Relaxed structures: P63/mmc Mg(10-11) on Cmcm Hf3AlN(001)

2 cells of Mg(10-11) on 2 of Hf3AlN(001), with [2-1-1-3] along [1-10]; the film is strained by +4.9% and −4.0% in the plane and −0.8% along its normal. The learned potential PET-MAD placed the film on the substrate, for up to three pairs of terminations. DFT then relaxed up to 6 Å on each side of the interface, with the rest of the substrate held and the rest of the film rigid, and the same atoms of each slab alone.

The interface (Al6Hf18Mg20N6), relaxed in r2SCAN+rVV10:
50
Lattice="-1.6474 5.6627 0 -6.5896 0 0 0 0 38.4" pbc="T T F"
Al -6.588 2.787 7.567
Al -3.293 2.787 7.567
Hf -4.944 5.165 7.808
Hf -1.649 5.165 7.808
Hf -4.943 1.46 9.533
Hf -1.649 1.46 9.533
N -4.943 5.649 9.936
N -1.648 5.649 9.936
Hf -6.591 4.194 10.272
Hf -3.296 4.194 10.272
Hf -6.589 0.471 12.108
Hf -3.294 0.471 12.108
Al -4.941 2.783 12.118
Al -1.646 2.783 12.118
Hf -6.59 4.207 13.945
Hf -3.295 4.207 13.945
N -3.295 0 14.317
N 0 0 14.317
Hf -4.945 1.461 14.693
Hf -1.65 1.461 14.693
Al -6.592 2.847 16.538
Al -3.298 2.847 16.538
Hf -4.944 5.156 16.51
Hf -1.649 5.156 16.51
Hf -4.945 1.45 18.393
Hf -1.65 1.45 18.393
N -4.945 5.627 18.736
N -1.65 5.627 18.736
Hf -6.59 4.193 19.075
Hf -3.295 4.193 19.075
Mg -6.59 0.429 20.872
Mg -3.295 0.429 20.872
Mg -4.939 2.903 21.377
Mg -1.644 2.903 21.376
Mg -6.586 4.856 23.182
Mg -3.291 4.856 23.182
Mg -6.583 1.77 23.789
Mg -3.288 1.77 23.789
Mg -4.932 3.658 25.653
Mg -1.637 3.658 25.653
Mg -4.932 0.585 26.132
Mg -1.637 0.585 26.132
Mg -6.583 2.445 28.037
Mg -3.288 2.445 28.037
Mg -4.925 5.038 28.545
Mg -1.63 5.038 28.545
Mg -4.928 1.244 30.465
Mg -1.634 1.244 30.465
Mg -6.577 3.822 30.919
Mg -3.282 3.822 30.919

The strained slab of P63/mmc Mg(10-11) alone (Mg20), relaxed in r2SCAN+rVV10:
20
Lattice="-1.6474 5.6627 0 -6.5896 0 0 0 0 24" pbc="T T F"
Mg -6.593 0.413 6.978
Mg -3.298 0.412 6.974
Mg -4.951 2.985 7.415
Mg -1.655 2.99 7.415
Mg -6.594 4.855 9.343
Mg -3.301 4.855 9.342
Mg -6.592 1.784 9.861
Mg -3.296 1.785 9.859
Mg -4.945 3.64 11.76
Mg -1.65 3.64 11.76
Mg -4.945 0.566 12.239
Mg -1.65 0.566 12.239
Mg -6.595 2.426 14.144
Mg -3.301 2.426 14.144
Mg -4.938 5.02 14.652
Mg -1.643 5.02 14.652
Mg -4.941 1.225 16.572
Mg -1.647 1.225 16.572
Mg -6.589 3.803 17.026
Mg -3.295 3.803 17.026

The interface (Al6Hf18Mg20N6), relaxed in r2SCAN+rVV10:
50
Lattice="-1.6474 5.6627 0 -6.5896 0 0 0 0 38.4" pbc="T T F"
Hf -6.587 4.183 7.585
Hf -3.292 4.183 7.585
N -4.944 5.598 7.745
N -1.65 5.598 7.745
Hf -4.945 1.432 8.191
Hf -1.65 1.432 8.191
Al -6.583 2.844 10.054
Al -3.288 2.844 10.054
Hf -4.94 5.199 10.074
Hf -1.645 5.199 10.074
Hf -4.943 1.463 11.925
Hf -1.648 1.463 11.925
N -3.295 0 12.276
N 0 0 12.276
Hf -6.59 4.207 12.648
Hf -3.295 4.207 12.648
Hf -6.589 0.486 14.49
Hf -3.294 0.486 14.49
Al -4.942 2.799 14.494
Al -1.647 2.8 14.493
Hf -6.589 4.201 16.349
Hf -3.295 4.201 16.349
N -4.943 5.65 16.685
N -1.647 5.65 16.684
Hf -1.647 1.468 17.05
Hf -4.941 1.469 17.052
Al -6.592 2.845 18.889
Al -3.292 2.845 18.889
Hf -4.941 5.197 18.862
Hf -1.647 5.199 18.862
Mg -4.941 1.465 20.746
Mg -1.647 1.464 20.749
Mg -6.587 4.118 21.415
Mg -3.292 4.117 21.415
Mg -6.588 0.396 23.185
Mg -3.294 0.396 23.185
Mg -4.938 2.933 23.748
Mg -1.643 2.933 23.749
Mg -6.587 4.831 25.616
Mg -3.292 4.831 25.616
Mg -6.587 1.757 26.095
Mg -3.292 1.757 26.095
Mg -4.943 3.617 28
Mg -1.648 3.617 28
Mg -4.933 0.548 28.508
Mg -1.638 0.548 28.508
Mg -6.584 2.416 30.428
Mg -3.289 2.416 30.428
Mg -4.937 4.994 30.882
Mg -1.642 4.994 30.882
